Relaxed structures from a DFT study of N on an outer site of S in free-standing monolayer TiS3

They can include metastable forms and reference structures, such as a clean host or a free molecule. Learned potentials proposed many of the starting structures, and made any amorphous part.

A slab (NS143Ti48, charge +2, net moment 1 μB), relaxed in r2SCAN+rVV10:
192
Lattice="20.407 0 0 0 20.027 0 0 0 22" pbc="T T F"
S 3.41 1.478 8.053
S 6.818 1.483 8.073
S 10.209 1.48 8.095
S 13.6 1.479 8.095
S 16.99 1.483 8.073
S 20.399 1.478 8.053
S -0.001 3.511 8.069
S 3.402 3.511 8.069
S 6.813 3.516 8.08
S 10.207 3.512 8.091
S 13.601 3.512 8.091
S 16.996 3.516 8.08
S 0.002 6.483 8.107
S 3.4 6.483 8.107
S 6.798 6.488 8.106
S 10.202 6.489 8.102
S 13.606 6.489 8.103
S 17.011 6.488 8.106
S 0.002 8.515 8.114
S 3.399 8.515 8.114
S 6.797 8.52 8.111
S 10.202 8.521 8.104
S 13.607 8.521 8.104
S 17.012 8.52 8.111
S 0.002 11.485 8.123
S 3.4 11.485 8.123
S 6.797 11.491 8.115
S 10.202 11.492 8.11
S 13.607 11.492 8.111
S 17.011 11.491 8.115
S 0.002 13.516 8.114
S 3.4 13.516 8.114
S 6.797 13.522 8.116
S 10.202 13.523 8.11
S 13.607 13.523 8.11
S 17.011 13.522 8.116
S 3.41 16.481 8.1
S 6.804 16.495 8.1
S 10.205 16.496 8.103
S 13.604 16.496 8.103
S 17.004 16.495 8.1
S 20.399 16.481 8.1
S 3.41 18.514 8.072
S 6.805 18.526 8.099
S 10.204 18.528 8.099
S 13.605 18.528 8.099
S 17.004 18.526 8.099
S 20.398 18.513 8.072
Ti 1.701 2.476 9.554
Ti 5.105 2.491 9.56
Ti 8.505 2.497 9.585
Ti 11.904 2.497 9.592
Ti 15.303 2.497 9.585
Ti 18.703 2.491 9.56
Ti 1.701 7.492 9.608
Ti 5.097 7.495 9.608
Ti 8.501 7.502 9.6
Ti 11.904 7.504 9.598
Ti 15.308 7.502 9.6
Ti 18.711 7.495 9.608
Ti 1.701 12.505 9.617
Ti 5.098 12.506 9.616
Ti 8.501 12.507 9.608
Ti 11.904 12.508 9.605
Ti 15.308 12.507 9.608
Ti 18.711 12.507 9.616
Ti 1.701 17.515 9.565
Ti 5.102 17.518 9.592
Ti 8.504 17.513 9.597
Ti 11.904 17.514 9.598
Ti 15.304 17.513 9.597
Ti 18.706 17.518 9.592
S 1.701 19.985 10.406
S 5.117 0.005 10.466
S 18.691 0.005 10.466
S 1.701 4.976 10.491
S 5.101 4.987 10.493
S 8.505 4.998 10.497
S 11.904 5 10.499
S 15.304 4.998 10.497
S 18.707 4.987 10.493
S 1.701 9.997 10.521
S 5.098 9.999 10.519
S 8.501 10.004 10.512
S 11.904 10.006 10.509
S 15.308 10.004 10.512
S 18.711 9.999 10.519
S 1.701 15.011 10.51
S 5.1 15.016 10.512
S 8.502 15.013 10.51
S 11.904 15.013 10.51
S 15.307 15.013 10.51
S 18.709 15.017 10.512
S 8.506 20.019 10.495
S 11.904 20.02 10.501
S 15.303 20.019 10.495
S 3.405 2.471 11.319
S 6.798 2.493 11.343
S 17.01 2.493 11.343
S 20.403 2.471 11.319
S 10.202 2.497 11.355
S 13.606 2.497 11.355
S 0.006 7.479 11.376
S 3.395 7.479 11.376
S 6.801 7.496 11.368
S 10.203 7.502 11.364
S 13.605 7.502 11.364
S 17.007 7.496 11.368
S 0.004 12.508 11.384
S 3.398 12.508 11.384
S 6.802 12.507 11.376
S 10.204 12.509 11.371
S 13.605 12.509 11.371
S 17.007 12.507 11.376
S 0.014 17.527 11.362
S 3.388 17.527 11.362
S 6.799 17.52 11.358
S 10.203 17.518 11.363
S 13.606 17.518 11.363
S 17.01 17.52 11.358
Ti 3.41 20.006 12.231
Ti 20.398 20.006 12.231
Ti 6.796 0.008 12.251
Ti 10.201 0.003 12.264
Ti 13.607 0.003 12.265
Ti 17.012 0.008 12.251
Ti 0.006 4.945 12.261
Ti 3.396 4.945 12.261
Ti 6.8 4.987 12.26
Ti 10.203 5 12.264
Ti 13.605 5 12.264
Ti 17.008 4.987 12.26
Ti 0.001 9.991 12.285
Ti 3.4 9.991 12.285
Ti 6.802 9.999 12.28
Ti 10.204 10.004 12.275
Ti 13.605 10.004 12.275
Ti 17.007 9.999 12.28
Ti 0.003 15.026 12.279
Ti 3.399 15.026 12.279
Ti 6.801 15.017 12.276
Ti 10.203 15.014 12.275
Ti 13.606 15.014 12.275
Ti 17.008 15.017 12.276
N 1.701 0.607 13.097
S 1.701 3.837 13.692
S 5.088 5.986 13.75
S 18.72 5.986 13.75
S 1.701 16.083 13.738
S 5.127 19 13.731
S 8.505 19.011 13.747
S 15.303 19.011 13.747
S 18.681 19 13.731
S 5.024 1.002 13.761
S 8.478 1.015 13.762
S 11.904 1.014 13.767
S 15.33 1.015 13.762
S 18.785 1.002 13.761
S 5.114 3.955 13.759
S 8.508 3.976 13.756
S 11.904 3.981 13.757
S 15.3 3.976 13.756
S 18.694 3.955 13.759
S 1.701 5.874 13.813
S 8.494 6.008 13.76
S 11.904 6.013 13.764
S 15.314 6.008 13.76
S 1.701 8.96 13.769
S 5.106 8.976 13.777
S 8.506 8.985 13.774
S 11.904 8.987 13.771
S 15.302 8.985 13.774
S 18.703 8.976 13.777
S 1.701 10.995 13.79
S 5.102 11.009 13.78
S 8.503 11.017 13.773
S 11.904 11.019 13.772
S 15.306 11.017 13.773
S 18.707 11.009 13.78
S 1.701 14.046 13.806
S 5.102 13.998 13.765
S 8.502 14 13.771
S 11.904 13.999 13.771
S 15.306 14 13.771
S 18.707 13.998 13.765
S 5.1 16.031 13.782
S 8.502 16.033 13.771
S 11.904 16.031 13.771
S 15.307 16.033 13.771
S 18.709 16.031 13.782
S 11.904 19.009 13.755
S 1.701 19.226 13.947

A slab (NS143Ti48, net moment 1 μB), relaxed in r2SCAN+rVV10:
192
Lattice="20.407 0 0 0 20.027 0 0 0 22" pbc="T T F"
S 3.407 1.483 8.059
S 6.816 1.487 8.078
S 10.207 1.482 8.1
S 13.599 1.482 8.1
S 16.99 1.486 8.079
S 20.398 1.483 8.059
S -0.002 3.518 8.073
S 3.405 3.518 8.072
S 6.815 3.522 8.086
S 10.208 3.517 8.099
S 13.601 3.517 8.1
S 16.995 3.521 8.087
S 0.002 6.489 8.118
S 3.4 6.489 8.118
S 6.797 6.494 8.116
S 10.202 6.494 8.113
S 13.607 6.494 8.113
S 17.011 6.493 8.117
S 0.003 8.523 8.129
S 3.4 8.523 8.129
S 6.798 8.528 8.126
S 10.202 8.528 8.119
S 13.607 8.528 8.12
S 17.012 8.527 8.126
S 0.002 11.486 8.14
S 3.399 11.486 8.14
S 6.797 11.493 8.132
S 10.202 11.493 8.128
S 13.607 11.493 8.128
S 17.012 11.492 8.133
S 0.003 13.52 8.132
S 3.4 13.52 8.132
S 6.797 13.527 8.133
S 10.202 13.528 8.126
S 13.608 13.527 8.127
S 17.013 13.526 8.133
S 3.409 16.482 8.108
S 6.803 16.494 8.112
S 10.204 16.495 8.115
S 13.603 16.495 8.115
S 17.003 16.494 8.113
S 20.397 16.481 8.11
S 3.412 18.516 8.078
S 6.806 18.528 8.107
S 10.205 18.53 8.107
S 13.606 18.53 8.108
S 17.004 18.528 8.107
S 20.399 18.516 8.078
Ti 1.7 2.485 9.562
Ti 5.104 2.498 9.569
Ti 8.505 2.499 9.595
Ti 11.904 2.499 9.602
Ti 15.303 2.499 9.596
Ti 18.703 2.497 9.57
Ti 1.701 7.498 9.625
Ti 5.097 7.5 9.625
Ti 8.501 7.506 9.617
Ti 11.904 7.507 9.616
Ti 15.308 7.506 9.618
Ti 18.712 7.5 9.625
Ti 1.701 12.507 9.638
Ti 5.098 12.509 9.637
Ti 8.501 12.51 9.629
Ti 11.905 12.512 9.626
Ti 15.308 12.51 9.629
Ti 18.712 12.509 9.637
Ti 1.7 17.517 9.576
Ti 5.102 17.521 9.606
Ti 8.504 17.516 9.611
Ti 11.904 17.517 9.612
Ti 15.304 17.516 9.611
Ti 18.706 17.521 9.606
S 1.701 19.988 10.4
S 5.117 0.009 10.463
S 18.692 0.008 10.464
S 1.701 4.981 10.489
S 5.101 4.992 10.493
S 8.504 5.001 10.497
S 11.904 5.003 10.5
S 15.304 5.001 10.498
S 18.707 4.991 10.493
S 1.701 10 10.529
S 5.098 10.003 10.527
S 8.501 10.008 10.521
S 11.905 10.009 10.518
S 15.308 10.008 10.521
S 18.711 10.003 10.528
S 1.701 15.014 10.516
S 5.098 15.02 10.519
S 8.502 15.016 10.516
S 11.904 15.016 10.516
S 15.307 15.016 10.517
S 18.711 15.02 10.52
S 8.504 20.023 10.493
S 11.904 20.022 10.498
S 15.303 20.023 10.493
S -0.002 2.477 11.33
S 3.404 2.478 11.329
S 6.798 2.497 11.354
S 10.202 2.499 11.367
S 13.606 2.499 11.367
S 17.011 2.496 11.355
S 0.007 7.483 11.396
S 3.395 7.483 11.395
S 6.801 7.499 11.386
S 10.203 7.505 11.383
S 13.605 7.505 11.383
S 17.007 7.499 11.387
S 0.004 12.511 11.408
S 3.398 12.511 11.408
S 6.802 12.512 11.398
S 10.204 12.513 11.394
S 13.606 12.513 11.394
S 17.008 12.512 11.399
S 0.016 17.53 11.375
S 3.387 17.53 11.375
S 6.798 17.524 11.373
S 10.203 17.522 11.379
S 13.606 17.522 11.379
S 17.011 17.524 11.374
Ti 3.412 20.01 12.224
Ti 20.398 20.009 12.228
Ti 6.797 0.013 12.25
Ti 10.201 0.007 12.264
Ti 13.607 0.007 12.264
Ti 17.012 0.013 12.25
Ti 0.006 4.949 12.261
Ti 3.395 4.949 12.261
Ti 6.8 4.991 12.261
Ti 10.203 5.002 12.266
Ti 13.605 5.002 12.267
Ti 17.009 4.99 12.262
Ti 0.002 9.993 12.295
Ti 3.4 9.994 12.295
Ti 6.802 10.002 12.29
Ti 10.204 10.007 12.285
Ti 13.605 10.007 12.285
Ti 17.007 10.002 12.29
Ti 0.004 15.026 12.287
Ti 3.399 15.027 12.287
Ti 6.801 15.021 12.283
Ti 10.203 15.02 12.282
Ti 13.606 15.02 12.282
Ti 17.008 15.021 12.283
N 1.702 0.608 13.094
S 1.7 3.841 13.695
S 1.701 16.087 13.748
S 5.126 19.003 13.73
S 18.678 19.003 13.733
S 5.018 1.008 13.764
S 8.477 1.022 13.765
S 11.904 1.021 13.769
S 15.332 1.022 13.765
S 18.79 1.008 13.765
S 5.113 3.954 13.761
S 8.508 3.977 13.761
S 11.904 3.982 13.763
S 15.3 3.976 13.761
S 18.694 3.954 13.761
S 1.702 5.88 13.819
S 5.088 5.988 13.759
S 8.495 6.011 13.768
S 11.904 6.016 13.771
S 15.314 6.01 13.768
S 18.721 5.988 13.759
S 1.701 8.961 13.782
S 5.106 8.976 13.789
S 8.507 8.987 13.786
S 11.905 8.989 13.783
S 15.302 8.986 13.786
S 18.703 8.977 13.79
S 1.701 10.999 13.805
S 5.102 11.011 13.796
S 8.503 11.021 13.787
S 11.905 11.023 13.786
S 15.306 11.021 13.788
S 18.707 11.012 13.795
S 1.702 14.048 13.82
S 5.104 14.002 13.778
S 8.503 14.006 13.784
S 11.904 14.005 13.784
S 15.306 14.006 13.785
S 18.706 14.003 13.779
S 5.098 16.037 13.792
S 8.501 16.041 13.78
S 11.904 16.039 13.781
S 15.308 16.041 13.781
S 18.711 16.037 13.791
S 8.505 19.015 13.752
S 11.903 19.013 13.76
S 15.301 19.015 13.752
S 1.698 19.221 13.941

A slab (NS143Ti48, charge -1), relaxed in r2SCAN+rVV10:
192
Lattice="20.407 0 0 0 20.027 0 0 0 22" pbc="T T F"
S 3.404 1.48 8.061
S 6.808 1.473 8.091
S 10.204 1.471 8.109
S 13.602 1.471 8.108
S 16.998 1.474 8.09
S 20.401 1.48 8.059
S 3.41 3.517 8.057
S 6.814 3.509 8.087
S 10.207 3.506 8.104
S 13.602 3.506 8.104
S 16.996 3.51 8.085
S 20.401 3.517 8.055
S 0.001 6.485 8.102
S 3.399 6.485 8.102
S 6.797 6.484 8.104
S 10.201 6.484 8.102
S 13.606 6.484 8.102
S 17.01 6.484 8.105
S 0.001 8.521 8.106
S 3.402 8.521 8.106
S 6.8 8.52 8.107
S 10.203 8.52 8.105
S 13.606 8.52 8.105
S 17.009 8.52 8.106
S 0 11.484 8.113
S 3.402 11.485 8.112
S 6.802 11.493 8.112
S 10.204 11.495 8.112
S 13.605 11.495 8.113
S 17.007 11.493 8.112
S 0.002 13.52 8.11
S 3.401 13.52 8.111
S 6.799 13.529 8.116
S 10.202 13.531 8.114
S 13.607 13.531 8.114
S 17.011 13.528 8.115
S 3.416 16.478 8.073
S 6.809 16.501 8.107
S 10.204 16.501 8.12
S 13.602 16.501 8.12
S 16.997 16.5 8.106
S 20.391 16.477 8.074
S 3.41 18.514 8.072
S 6.8 18.535 8.113
S 10.202 18.536 8.117
S 13.608 18.536 8.115
S 17.011 18.535 8.11
S 20.403 18.513 8.07
Ti 1.7 2.495 9.554
Ti 5.091 2.489 9.577
Ti 8.496 2.489 9.604
Ti 11.904 2.489 9.61
Ti 15.313 2.489 9.602
Ti 18.717 2.489 9.575
Ti 1.701 7.498 9.607
Ti 5.095 7.497 9.61
Ti 8.499 7.5 9.605
Ti 11.904 7.5 9.605
Ti 15.309 7.5 9.605
Ti 18.713 7.498 9.61
Ti 1.701 12.505 9.614
Ti 5.097 12.508 9.617
Ti 8.5 12.512 9.615
Ti 11.905 12.513 9.615
Ti 15.31 12.512 9.615
Ti 18.712 12.508 9.617
Ti 1.701 17.499 9.56
Ti 5.086 17.518 9.602
Ti 8.494 17.522 9.617
Ti 11.904 17.522 9.62
Ti 15.315 17.522 9.616
Ti 18.723 17.518 9.6
S 1.7 19.979 10.394
S 5.085 0.006 10.487
S 18.723 0.005 10.485
S 1.7 4.996 10.473
S 5.099 4.995 10.484
S 8.502 4.998 10.493
S 11.904 4.999 10.496
S 15.306 4.998 10.492
S 18.708 4.995 10.484
S 1.701 10 10.504
S 5.099 10.002 10.504
S 8.501 10.005 10.502
S 11.904 10.006 10.501
S 15.307 10.006 10.502
S 18.709 10.002 10.504
S 1.701 15 10.487
S 5.101 15.011 10.499
S 8.501 15.014 10.508
S 11.904 15.014 10.511
S 15.308 15.014 10.508
S 18.708 15.011 10.499
S 8.497 20.02 10.511
S 11.904 20.019 10.515
S 15.311 20.02 10.508
S 0.012 2.5 11.323
S 3.388 2.5 11.324
S 6.788 2.496 11.356
S 10.199 2.496 11.37
S 13.609 2.496 11.369
S 17.021 2.496 11.354
S 0.007 7.49 11.376
S 3.394 7.49 11.376
S 6.8 7.499 11.371
S 10.202 7.502 11.369
S 13.606 7.502 11.369
S 17.008 7.5 11.37
S 0.005 12.507 11.383
S 3.397 12.507 11.383
S 6.8 12.508 11.379
S 10.203 12.509 11.379
S 13.606 12.509 11.379
S 17.009 12.508 11.379
S 0.024 17.509 11.351
S 3.379 17.509 11.352
S 6.786 17.519 11.372
S 10.2 17.517 11.382
S 13.61 17.517 11.381
S 17.024 17.518 11.37
Ti 0.121 0.008 12.289
Ti 3.281 0.008 12.289
Ti 6.742 0.001 12.259
Ti 17.068 0.001 12.256
Ti 0.013 4.949 12.251
Ti 3.388 4.948 12.251
Ti 6.792 4.987 12.253
Ti 10.2 4.996 12.259
Ti 13.608 4.996 12.259
Ti 17.016 4.987 12.252
Ti 0.003 9.997 12.27
Ti 3.399 9.997 12.27
Ti 6.799 10.002 12.268
Ti 10.202 10.005 12.265
Ti 13.606 10.005 12.265
Ti 17.009 10.002 12.268
Ti 0.01 15.038 12.26
Ti 3.393 15.038 12.26
Ti 6.793 15.022 12.269
Ti 10.2 15.018 12.274
Ti 13.609 15.018 12.273
Ti 17.017 15.022 12.268
Ti 10.187 20.024 12.274
Ti 13.622 20.024 12.272
N 1.7 0.761 13.187
S 1.7 3.846 13.702
S 5.085 5.995 13.743
S 18.723 5.996 13.742
S 1.701 16.106 13.721
S 5.031 1.018 13.76
S 8.473 1.014 13.765
S 11.906 1.014 13.772
S 15.338 1.014 13.763
S 18.778 1.019 13.758
S 5.107 3.96 13.759
S 8.503 3.975 13.756
S 11.904 3.979 13.759
S 15.304 3.974 13.755
S 18.699 3.961 13.759
S 1.701 5.894 13.796
S 8.493 6.01 13.758
S 11.904 6.014 13.761
S 15.315 6.009 13.759
S 1.701 8.97 13.764
S 5.104 8.981 13.771
S 8.504 8.984 13.767
S 11.904 8.985 13.765
S 15.304 8.984 13.766
S 18.705 8.982 13.772
S 1.701 11.009 13.776
S 5.101 11.018 13.77
S 8.502 11.02 13.769
S 11.904 11.021 13.768
S 15.306 11.02 13.77
S 18.708 11.018 13.77
S 5.094 14.009 13.764
S 8.497 14 13.771
S 11.905 13.998 13.774
S 15.313 14 13.771
S 18.716 14.01 13.765
S 1.701 14.062 13.797
S 5.097 16.045 13.767
S 8.5 16.036 13.773
S 11.905 16.034 13.775
S 15.31 16.036 13.772
S 18.712 16.046 13.765
S 5.065 19.013 13.769
S 8.478 19.008 13.762
S 11.905 19.007 13.772
S 15.331 19.008 13.76
S 18.741 19.013 13.77
S 1.701 19.238 13.945

A slab (NS143Ti48, charge -2, net moment 1 μB), relaxed in r2SCAN+rVV10:
192
Lattice="20.407 0 0 0 20.027 0 0 0 22" pbc="T T F"
S 3.405 1.482 8.059
S 6.809 1.475 8.09
S 10.205 1.473 8.108
S 13.602 1.473 8.108
S 16.998 1.475 8.091
S 20.401 1.481 8.06
S 3.41 3.52 8.058
S 6.814 3.512 8.089
S 10.208 3.509 8.107
S 13.602 3.509 8.106
S 16.996 3.512 8.087
S 20.401 3.519 8.057
S 0.001 6.485 8.099
S 3.4 6.486 8.098
S 6.798 6.484 8.102
S 10.202 6.484 8.099
S 13.606 6.484 8.099
S 17.01 6.484 8.102
S 0 8.521 8.103
S 3.402 8.522 8.104
S 6.8 8.521 8.104
S 10.203 8.521 8.102
S 13.605 8.521 8.102
S 17.009 8.52 8.103
S 0 11.481 8.107
S 3.403 11.482 8.106
S 6.803 11.49 8.105
S 10.204 11.493 8.105
S 13.606 11.493 8.105
S 17.008 11.489 8.106
S 0.003 13.517 8.101
S 3.401 13.518 8.101
S 6.799 13.526 8.105
S 10.203 13.529 8.103
S 13.608 13.529 8.103
S 17.012 13.526 8.105
S 3.417 16.478 8.067
S 6.811 16.501 8.099
S 10.206 16.502 8.113
S 13.603 16.502 8.113
S 16.998 16.5 8.101
S 20.391 16.477 8.069
S 3.41 18.516 8.067
S 6.801 18.537 8.107
S 10.204 18.538 8.111
S 13.608 18.538 8.111
S 17.011 18.536 8.105
S 20.403 18.515 8.066
Ti 1.701 2.497 9.557
Ti 5.092 2.491 9.58
Ti 8.497 2.491 9.607
Ti 11.904 2.491 9.614
Ti 15.312 2.491 9.607
Ti 18.716 2.491 9.579
Ti 1.701 7.5 9.607
Ti 5.096 7.499 9.61
Ti 8.5 7.501 9.606
Ti 11.904 7.501 9.606
Ti 15.309 7.501 9.606
Ti 18.712 7.499 9.61
Ti 1.702 12.502 9.61
Ti 5.098 12.506 9.612
Ti 8.501 12.51 9.61
Ti 11.905 12.511 9.609
Ti 15.309 12.51 9.61
Ti 18.712 12.506 9.612
Ti 1.701 17.499 9.558
Ti 5.088 17.518 9.598
Ti 8.496 17.521 9.613
Ti 11.905 17.522 9.617
Ti 15.314 17.521 9.613
Ti 18.722 17.518 9.598
S 1.701 19.978 10.393
S 5.086 0.006 10.486
S 18.723 0.006 10.485
S 1.7 4.995 10.473
S 5.1 4.994 10.486
S 8.503 4.997 10.495
S 11.904 4.998 10.499
S 15.305 4.997 10.495
S 18.708 4.994 10.486
S 1.701 10 10.503
S 5.1 10.001 10.503
S 8.502 10.005 10.5
S 11.905 10.006 10.499
S 15.307 10.005 10.5
S 18.709 10.001 10.503
S 1.702 15.001 10.48
S 5.102 15.012 10.492
S 8.503 15.015 10.501
S 11.905 15.015 10.504
S 15.308 15.015 10.501
S 18.709 15.013 10.492
S 8.498 20.02 10.509
S 11.905 20.02 10.514
S 15.311 20.021 10.509
S 0.013 2.498 11.325
S 3.388 2.498 11.325
S 0.023 17.511 11.347
S 3.381 17.511 11.347
S 6.788 2.496 11.358
S 10.199 2.496 11.373
S 13.609 2.496 11.373
S 17.021 2.496 11.357
S 0.007 7.489 11.376
S 3.395 7.489 11.376
S 6.801 7.499 11.371
S 10.203 7.502 11.37
S 13.606 7.502 11.37
S 17.008 7.499 11.371
S 0.005 12.508 11.378
S 3.398 12.508 11.378
S 6.801 12.509 11.374
S 10.204 12.511 11.373
S 13.607 12.511 11.373
S 17.009 12.509 11.374
S 6.787 17.52 11.366
S 10.2 17.518 11.377
S 13.61 17.518 11.377
S 17.024 17.52 11.366
Ti 0.013 4.949 12.25
Ti 3.388 4.949 12.25
Ti 0.122 0.006 12.287
Ti 3.281 0.006 12.287
Ti 6.742 0.001 12.254
Ti 17.067 0.001 12.254
Ti 6.793 4.988 12.254
Ti 10.2 4.998 12.261
Ti 13.608 4.999 12.261
Ti 17.016 4.989 12.254
Ti 0.003 9.997 12.268
Ti 3.4 9.997 12.268
Ti 6.801 10.003 12.266
Ti 10.203 10.006 12.264
Ti 13.606 10.006 12.264
Ti 17.009 10.003 12.266
Ti 0.01 15.037 12.252
Ti 3.394 15.037 12.252
Ti 6.794 15.021 12.261
Ti 10.201 15.016 12.266
Ti 13.609 15.016 12.267
Ti 17.016 15.021 12.261
Ti 10.188 20.024 12.271
Ti 13.622 20.024 12.271
N 1.702 0.758 13.189
S 1.701 3.845 13.703
S 5.084 5.997 13.743
S 18.724 5.998 13.743
S 1.702 16.106 13.715
S 5.03 1.018 13.759
S 8.471 1.013 13.766
S 11.905 1.013 13.775
S 15.339 1.013 13.766
S 18.78 1.017 13.76
S 5.108 3.961 13.765
S 8.504 3.976 13.762
S 11.904 3.981 13.766
S 15.304 3.976 13.761
S 18.7 3.962 13.765
S 1.701 5.894 13.798
S 8.491 6.012 13.762
S 11.904 6.017 13.765
S 15.317 6.012 13.762
S 1.701 8.97 13.767
S 5.105 8.983 13.775
S 8.506 8.986 13.77
S 11.905 8.987 13.769
S 15.304 8.986 13.77
S 18.705 8.983 13.775
S 1.701 11.01 13.778
S 5.101 11.02 13.771
S 8.503 11.022 13.771
S 11.905 11.024 13.769
S 15.306 11.022 13.771
S 18.708 11.02 13.771
S 5.094 14.007 13.757
S 8.497 13.999 13.765
S 11.905 13.996 13.769
S 15.314 13.999 13.766
S 18.717 14.008 13.757
S 1.702 14.062 13.791
S 5.098 16.044 13.763
S 8.5 16.035 13.77
S 11.905 16.033 13.772
S 15.31 16.035 13.77
S 18.712 16.044 13.763
S 5.067 19.011 13.767
S 8.478 19.006 13.759
S 11.905 19.005 13.771
S 15.331 19.006 13.759
S 18.741 19.011 13.766
S 1.701 19.231 13.943

A slab (NS143Ti48, charge +1, net moment 2 μB), relaxed in HSE06:
192
Lattice="20.373 0 0 0 20.0266 0 0 0 22" pbc="T T F"
S 3.403 1.486 8.073
S 6.805 1.489 8.092
S 10.191 1.484 8.112
S 13.579 1.484 8.113
S 16.964 1.489 8.094
S 20.365 1.486 8.073
S 3.398 3.51 8.087
S 6.802 3.513 8.098
S 10.191 3.508 8.109
S 13.579 3.507 8.11
S 16.967 3.512 8.099
S 20.37 3.51 8.087
S 0.002 6.491 8.124
S 3.394 6.491 8.124
S 6.786 6.493 8.123
S 10.185 6.493 8.12
S 13.584 6.492 8.121
S 16.982 6.493 8.124
S 0.001 8.514 8.131
S 3.394 8.514 8.131
S 6.786 8.516 8.128
S 10.185 8.516 8.122
S 13.584 8.516 8.122
S 16.982 8.516 8.128
S 0.002 11.492 8.139
S 3.393 11.492 8.139
S 6.786 11.495 8.132
S 10.185 11.495 8.128
S 13.584 11.495 8.128
S 16.983 11.495 8.132
S 0.002 13.515 8.131
S 3.394 13.515 8.131
S 6.786 13.519 8.132
S 10.185 13.519 8.127
S 13.584 13.518 8.127
S 16.982 13.519 8.133
S 3.403 16.489 8.116
S 6.792 16.5 8.117
S 10.188 16.499 8.119
S 13.581 16.499 8.12
S 16.977 16.5 8.119
S 20.365 16.49 8.116
S 3.405 18.513 8.09
S 6.794 18.523 8.115
S 10.188 18.523 8.116
S 13.582 18.523 8.116
S 16.975 18.523 8.117
S 20.363 18.513 8.09
Ti 1.697 2.483 9.56
Ti 5.096 2.494 9.567
Ti 8.491 2.497 9.59
Ti 11.885 2.496 9.597
Ti 15.278 2.497 9.592
Ti 18.673 2.494 9.569
Ti 1.698 7.497 9.612
Ti 5.089 7.497 9.613
Ti 8.487 7.502 9.605
Ti 11.884 7.503 9.604
Ti 15.282 7.502 9.606
Ti 18.68 7.497 9.613
Ti 1.698 12.508 9.62
Ti 5.089 12.508 9.619
Ti 8.486 12.507 9.612
Ti 11.884 12.507 9.61
Ti 15.282 12.507 9.612
Ti 18.679 12.508 9.619
Ti 1.697 17.52 9.57
Ti 5.093 17.52 9.597
Ti 8.49 17.513 9.601
Ti 11.884 17.513 9.603
Ti 15.279 17.513 9.602
Ti 18.675 17.52 9.598
S 1.698 19.988 10.409
S 5.108 0.008 10.466
S 18.662 0.008 10.469
S 1.698 4.982 10.491
S 5.092 4.99 10.494
S 8.49 4.998 10.498
S 11.884 4.999 10.5
S 15.279 4.998 10.498
S 18.677 4.99 10.494
S 1.698 10.001 10.519
S 5.09 10.001 10.517
S 8.486 10.004 10.512
S 11.884 10.005 10.509
S 15.282 10.004 10.512
S 18.679 10.001 10.518
S 1.698 15.013 10.509
S 5.091 15.018 10.511
S 8.488 15.013 10.509
S 11.884 15.012 10.508
S 15.281 15.013 10.509
S 18.678 15.018 10.511
S 8.491 20.02 10.493
S 11.884 20.019 10.499
S 15.277 20.019 10.495
S -0.002 2.477 11.316
S 3.398 2.478 11.314
S 6.787 2.494 11.337
S 10.186 2.496 11.349
S 13.583 2.496 11.35
S 16.982 2.494 11.339
S 0.006 7.485 11.369
S 3.39 7.485 11.369
S 6.79 7.497 11.362
S 10.186 7.501 11.359
S 13.582 7.501 11.359
S 16.979 7.497 11.362
S 0.003 12.511 11.377
S 3.392 12.511 11.377
S 6.79 12.509 11.369
S 10.186 12.509 11.365
S 13.582 12.509 11.365
S 16.978 12.509 11.369
S 0.015 17.528 11.355
S 3.382 17.529 11.354
S 6.788 17.521 11.351
S 10.186 17.517 11.356
S 13.583 17.517 11.357
S 16.981 17.521 11.352
Ti 6.786 0.009 12.238
Ti 16.983 0.009 12.239
Ti 0.006 4.953 12.249
Ti 3.39 4.953 12.249
Ti 6.788 4.988 12.249
Ti 16.98 4.988 12.25
Ti 3.404 20.011 12.216
Ti 20.367 20.01 12.223
Ti 10.185 0.001 12.252
Ti 13.584 0.002 12.252
Ti 10.186 4.999 12.254
Ti 13.583 4.999 12.254
Ti 0.001 9.995 12.272
Ti 3.394 9.995 12.272
Ti 6.79 10 12.268
Ti 10.186 10.003 12.264
Ti 13.582 10.003 12.264
Ti 16.979 10 12.268
Ti 0.003 15.026 12.266
Ti 3.394 15.026 12.266
Ti 6.789 15.018 12.263
Ti 10.186 15.014 12.262
Ti 13.583 15.014 12.262
Ti 16.98 15.017 12.263
N 1.7 0.603 13.081
S 5.023 1 13.737
S 8.468 1.011 13.736
S 11.884 1.009 13.741
S 15.301 1.011 13.737
S 18.747 0.999 13.741
S 1.697 3.861 13.674
S 5.102 3.961 13.733
S 8.492 3.98 13.733
S 11.884 3.985 13.735
S 15.276 3.98 13.733
S 18.666 3.961 13.734
S 5.081 5.984 13.728
S 8.481 6.004 13.737
S 11.884 6.008 13.74
S 15.288 6.004 13.738
S 18.688 5.984 13.729
S 1.698 8.972 13.747
S 8.491 8.99 13.749
S 11.884 8.991 13.746
S 15.277 8.99 13.749
S 8.489 11.013 13.749
S 11.884 11.015 13.748
S 15.28 11.013 13.749
S 5.093 14.004 13.74
S 8.488 14.005 13.746
S 11.884 14.003 13.746
S 15.281 14.005 13.746
S 18.676 14.004 13.74
S 8.488 16.029 13.746
S 11.884 16.027 13.746
S 15.281 16.029 13.746
S 1.698 16.079 13.711
S 5.113 19.005 13.701
S 8.488 19.015 13.722
S 11.883 19.012 13.731
S 15.278 19.015 13.724
S 18.651 19.005 13.705
S 1.699 5.889 13.784
S 5.096 8.983 13.752
S 18.672 8.983 13.752
S 1.698 10.998 13.762
S 5.093 11.007 13.756
S 18.676 11.007 13.756
S 1.698 14.052 13.782
S 5.091 16.028 13.757
S 18.678 16.028 13.757
S 1.693 19.23 13.927
